Relaxed structures: P42/mnm TiO2(101) on P-31m CaSb2O6(10-11)

3 cells of TiO2(101) on 2 of CaSb2O6(10-11), with [10-1] along [1-210]; the film is strained by −1.9% and −3.8% in the plane and +2.5% along its normal. The learned potential PET-MAD placed the film on the substrate, for up to three pairs of terminations. DFT then relaxed up to 6 Å on each side of the interface, with the rest of the substrate held and the rest of the film rigid, and the same atoms of each slab alone.

The interface (12 Ca, 168 O, 24 Sb and 48 Ti atoms), relaxed in r2SCAN+rVV10:
252
Lattice="5.2529 0 0 0 13.5038 0 0 0 53.76" pbc="T T F"
O 3.698 1.977 7.003
O 1.072 8.729 7.003
O 1.981 5.963 7.142
O 4.607 12.715 7.142
Sb 5.184 0.883 7.73
Sb 2.557 7.635 7.73
O 0.947 2.647 7.759
O 3.573 9.399 7.759
Ca 0.154 4.924 8.134
Ca 2.78 11.676 8.134
O 1.723 0.292 8.369
O 4.349 7.044 8.369
Sb 2.632 2.077 8.644
Sb 0.006 8.829 8.644
O 3.327 3.91 9.07
O 0.701 10.662 9.07
O 4.249 1.152 9.434
O 1.623 7.904 9.434
O 0.967 5.018 10.316
O 3.593 11.77 10.316
O 1.895 2.295 10.5
O 4.522 9.047 10.5
Sb 2.631 4.1 10.927
Sb 0.005 10.852 10.927
O 3.588 5.831 11.215
O 0.962 12.583 11.215
Ca 0.007 1.252 11.534
Ca 2.633 8.004 11.534
O 4.285 3.405 11.794
O 1.659 10.157 11.794
Sb 0 5.131 12.061
Sb 2.626 11.883 12.061
O 3.32 0.207 12.446
O 0.694 6.959 12.446
O 1.66 4.218 12.68
O 4.287 10.97 12.68
O 0.966 1.334 13.683
O 3.593 8.086 13.683
O 4.559 5.346 13.917
O 1.933 12.098 13.917
Sb 2.626 0.422 14.302
Sb 0 7.174 14.302
O 3.593 2.144 14.571
O 0.966 8.896 14.571
Ca 2.626 4.309 14.862
Ca 0 11.061 14.862
O 1.66 6.474 15.153
O 4.287 13.225 15.153
Sb 0 1.444 15.422
Sb 2.626 8.196 15.422
O 0.694 3.272 15.808
O 3.32 10.024 15.808
O 1.66 0.531 16.041
O 4.287 7.283 16.041
O 3.593 4.399 17.044
O 0.966 11.151 17.044
O 4.559 1.659 17.278
O 1.933 8.411 17.278
Sb 0 3.487 17.663
Sb 2.626 10.239 17.663
O 0.966 5.209 17.933
O 3.593 11.961 17.933
Ca 2.626 0.622 18.224
Ca 0 7.374 18.224
O 1.66 2.787 18.515
O 4.287 9.539 18.515
Sb 2.626 4.509 18.784
Sb 0 11.261 18.784
O 3.32 6.337 19.169
O 0.694 13.089 19.169
O 4.287 3.596 19.403
O 1.66 10.348 19.403
O 3.593 0.712 20.406
O 0.966 7.464 20.406
O 1.933 4.724 20.64
O 4.559 11.476 20.64
Sb 2.626 6.554 21.034
Sb 0.004 13.296 21.014
O 0.954 1.52 21.23
O 3.595 8.277 21.336
Ca 5.229 3.673 21.61
Ca 2.641 10.448 21.626
O 1.674 12.579 21.795
O 4.279 5.861 21.921
Sb 2.616 0.813 22.081
Sb 0.003 7.591 22.193
O 3.212 2.677 22.558
O 0.704 9.409 22.612
O 4.285 13.429 22.734
O 1.662 6.659 22.788
O 1.833 0.897 23.835
O 3.678 10.664 23.845
O 0.842 3.763 23.881
O 4.595 7.785 24.084
Sb 2.449 2.697 24.409
Sb 0.039 9.636 24.499
O 0.982 11.408 24.74
Ca 5.214 13.488 24.877
O 4.077 1.974 25.148
O 3.369 4.407 25.092
Ca 2.5 6.712 25.052
O 1.73 9.063 25.346
Sb 5.114 3.615 25.636
Sb 2.701 10.883 25.574
O 1.223 2.196 25.872
O 3.23 12.768 26.017
O 4.257 9.763 26.189
O 0.672 5.285 26.251
O 2.377 6.997 27.374
O 4.92 3.155 27.531
O 2.297 11.065 27.483
O 4.985 7.527 27.588
O 5.062 12.076 27.64
O 2.503 2.413 27.85
Ti 0.827 6.124 27.965
Ti 3.474 12.824 28.009
Ti 0.949 1.756 28.284
Ti 3.469 8.244 28.261
Ti 0.718 10.664 28.437
Ti 3.469 3.786 28.614
O 1.763 0.112 28.857
O 4.395 0.795 28.897
O 1.895 4.729 28.998
O 4.526 5.301 28.982
O 1.783 9.121 29.015
O 4.426 9.77 29.02
O 3.354 11.993 29.889
O 0.745 2.467 29.977
O 0.808 6.891 30.034
O 3.403 7.524 29.973
O 0.743 11.402 30.094
O 3.401 3.071 30.254
Ti 4.46 1.478 30.716
Ti 4.503 6.168 30.72
Ti 1.739 8.348 30.716
Ti 1.875 12.862 30.677
Ti 1.762 3.992 30.833
Ti 4.34 10.579 30.79
O 0.285 0.191 31.495
O 2.891 0.733 31.496
O 2.875 5.31 31.525
O 0.247 9.203 31.524
O 0.21 4.701 31.564
O 2.877 9.738 31.553
O 4.445 2.402 32.547
O 1.801 3.013 32.509
O 4.42 6.969 32.514
O 1.786 7.505 32.549
O 4.402 11.485 32.497
O 1.795 12.009 32.502
Ti 2.875 1.603 33.293
Ti 0.247 3.853 33.295
Ti 2.875 6.104 33.293
Ti 0.247 8.354 33.295
Ti 2.875 10.605 33.293
Ti 0.247 12.856 33.295
O 3.979 0.227 34.084
O 1.355 0.73 34.083
O 3.979 4.728 34.084
O 1.355 5.231 34.083
O 3.979 9.229 34.084
O 1.355 9.733 34.083
O 2.849 2.477 35.056
O 0.225 2.978 35.053
O 2.849 6.978 35.056
O 0.225 7.48 35.053
O 2.849 11.479 35.056
O 0.225 11.981 35.053
Ti 1.333 1.603 35.84
Ti 3.958 3.853 35.842
Ti 1.333 6.104 35.84
Ti 3.958 8.354 35.842
Ti 1.333 10.605 35.84
Ti 3.958 12.856 35.842
O 2.437 0.227 36.631
O 5.066 0.73 36.63
O 2.437 4.728 36.631
O 5.066 5.231 36.63
O 2.437 9.229 36.631
O 5.066 9.733 36.63
O 1.307 2.477 37.602
O 3.935 2.978 37.6
O 1.307 6.978 37.602
O 3.935 7.48 37.6
O 1.307 11.479 37.602
O 3.935 11.981 37.6
Ti 5.043 1.603 38.387
Ti 2.415 3.853 38.389
Ti 5.043 6.104 38.387
Ti 2.415 8.354 38.389
Ti 5.043 10.605 38.387
Ti 2.415 12.856 38.389
O 0.894 0.227 39.178
O 3.524 0.73 39.177
O 0.894 4.728 39.178
O 3.524 5.231 39.177
O 0.894 9.229 39.178
O 3.524 9.733 39.177
O 5.018 2.477 40.15
O 2.393 2.978 40.147
O 5.018 6.978 40.15
O 2.393 7.48 40.147
O 5.018 11.479 40.15
O 2.393 11.981 40.147
Ti 3.501 1.603 40.934
Ti 0.873 3.853 40.936
Ti 3.501 6.104 40.934
Ti 0.873 8.354 40.936
Ti 3.501 10.605 40.934
Ti 0.873 12.856 40.936
O 4.606 0.211 41.722
O 1.978 0.745 41.727
O 4.606 4.712 41.722
O 1.978 5.246 41.727
O 4.606 9.213 41.722
O 1.978 9.748 41.727
O 3.506 2.469 42.694
O 0.878 2.985 42.693
O 3.506 6.97 42.694
O 0.878 7.486 42.693
O 3.506 11.471 42.694
O 0.878 11.987 42.693
Ti 1.996 1.695 43.507
Ti 4.623 3.756 43.513
Ti 1.996 6.196 43.507
Ti 4.623 8.257 43.513
Ti 1.996 10.697 43.507
Ti 4.623 12.759 43.513
O 3.06 0.226 44.198
O 0.432 0.728 44.198
O 3.06 4.727 44.198
O 0.432 5.229 44.198
O 3.06 9.229 44.198
O 0.432 9.731 44.198
O 1.938 2.454 45.263
O 4.566 2.999 45.26
O 1.938 6.956 45.263
O 4.566 7.5 45.26
O 1.938 11.457 45.263
O 4.566 12.001 45.26
Ti 0.339 1.389 45.905
Ti 2.962 4.063 45.904
Ti 0.339 5.89 45.905
Ti 2.962 8.564 45.904
Ti 0.339 10.392 45.905
Ti 2.962 13.065 45.904
O 1.496 0.218 46.747
O 4.123 0.734 46.742
O 1.496 4.719 46.747
O 4.123 5.236 46.742
O 1.496 9.221 46.747
O 4.123 9.737 46.742

The strained slab of P42/mnm TiO2(101) alone (96 O and 48 Ti atoms), relaxed in r2SCAN+rVV10:
144
Lattice="5.2529 0 0 0 13.5038 0 0 0 33.6" pbc="T T F"
O 2.278 2.47 7.175
O 4.905 2.991 7.177
O 2.279 6.969 7.175
O 4.906 7.495 7.176
O 2.279 11.472 7.175
O 4.905 11.994 7.176
Ti 0.798 1.807 7.999
Ti 3.424 3.652 7.998
Ti 0.797 6.31 7.998
Ti 3.422 8.152 7.999
Ti 0.798 10.811 7.997
Ti 3.423 12.655 7.999
O 1.817 0.202 8.658
O 4.443 0.757 8.658
O 1.816 4.704 8.659
O 4.444 5.259 8.658
O 1.817 9.204 8.658
O 4.443 9.76 8.659
O 0.71 2.469 9.715
O 3.336 2.991 9.715
O 0.709 6.972 9.715
O 3.335 7.491 9.715
O 0.709 11.473 9.714
O 3.336 11.993 9.716
Ti 4.389 1.52 10.407
Ti 1.762 3.94 10.409
Ti 4.389 6.02 10.407
Ti 1.762 8.441 10.41
Ti 4.389 10.521 10.406
Ti 1.762 12.942 10.41
O 0.258 0.223 11.224
O 2.884 0.738 11.223
O 0.258 4.724 11.224
O 2.884 5.238 11.224
O 0.258 9.226 11.225
O 2.884 9.74 11.223
O 4.407 2.465 12.188
O 1.78 2.996 12.188
O 4.407 6.966 12.188
O 1.78 7.497 12.187
O 4.407 11.468 12.188
O 1.78 11.999 12.187
Ti 2.883 1.604 12.979
Ti 0.255 3.855 12.981
Ti 2.883 6.105 12.979
Ti 0.255 8.356 12.981
Ti 2.883 10.607 12.979
Ti 0.255 12.857 12.981
O 3.987 0.228 13.769
O 1.363 0.732 13.768
O 3.987 4.729 13.769
O 1.363 5.233 13.768
O 3.987 9.231 13.769
O 1.363 9.734 13.768
O 2.857 2.478 14.741
O 0.232 2.98 14.739
O 2.857 6.98 14.741
O 0.232 7.481 14.739
O 2.857 11.481 14.741
O 0.232 11.983 14.739
Ti 1.341 1.604 15.525
Ti 3.965 3.855 15.528
Ti 1.341 6.105 15.525
Ti 3.965 8.356 15.528
Ti 1.341 10.607 15.525
Ti 3.965 12.857 15.528
O 2.444 0.228 16.316
O 5.074 0.732 16.315
O 2.444 4.729 16.316
O 5.074 5.233 16.315
O 2.444 9.231 16.316
O 5.074 9.734 16.315
O 1.315 2.478 17.288
O 3.943 2.98 17.286
O 1.315 6.98 17.288
O 3.943 7.481 17.286
O 1.315 11.481 17.288
O 3.943 11.983 17.286
Ti 5.051 1.604 18.073
Ti 2.423 3.855 18.075
Ti 5.051 6.105 18.073
Ti 2.423 8.356 18.075
Ti 5.051 10.607 18.073
Ti 2.423 12.857 18.075
O 0.902 0.228 18.863
O 3.532 0.732 18.862
O 0.902 4.729 18.863
O 3.532 5.233 18.862
O 0.902 9.231 18.863
O 3.532 9.734 18.862
O 5.026 2.478 19.835
O 2.401 2.98 19.833
O 5.026 6.98 19.835
O 2.401 7.481 19.833
O 5.026 11.481 19.835
O 2.401 11.983 19.833
Ti 3.509 1.604 20.619
Ti 0.881 3.855 20.622
Ti 3.509 6.105 20.619
Ti 0.881 8.356 20.622
Ti 3.509 10.607 20.619
Ti 0.881 12.857 20.622
O 4.614 0.212 21.408
O 1.986 0.747 21.413
O 4.614 4.714 21.408
O 1.986 5.248 21.413
O 4.614 9.215 21.408
O 1.986 9.749 21.413
O 3.514 2.47 22.379
O 0.886 2.986 22.378
O 3.514 6.972 22.379
O 0.886 7.488 22.378
O 3.514 11.473 22.379
O 0.886 11.989 22.378
Ti 2.004 1.696 23.192
Ti 4.63 3.758 23.198
Ti 2.004 6.197 23.192
Ti 4.63 8.259 23.198
Ti 2.004 10.699 23.192
Ti 4.63 12.76 23.198
O 3.068 0.228 23.884
O 0.44 0.73 23.883
O 3.068 4.729 23.884
O 0.44 5.231 23.883
O 3.068 9.23 23.884
O 0.44 9.732 23.883
O 1.946 2.456 24.948
O 4.573 3 24.945
O 1.946 6.957 24.948
O 4.573 7.502 24.945
O 1.946 11.459 24.948
O 4.573 12.003 24.945
Ti 0.346 1.391 25.59
Ti 2.97 4.064 25.589
Ti 0.346 5.892 25.59
Ti 2.97 8.565 25.589
Ti 0.346 10.393 25.59
Ti 2.97 13.067 25.589
O 1.504 0.22 26.433
O 4.13 0.736 26.428
O 1.504 4.721 26.433
O 4.13 5.237 26.428
O 1.504 9.222 26.433
O 4.13 9.739 26.428
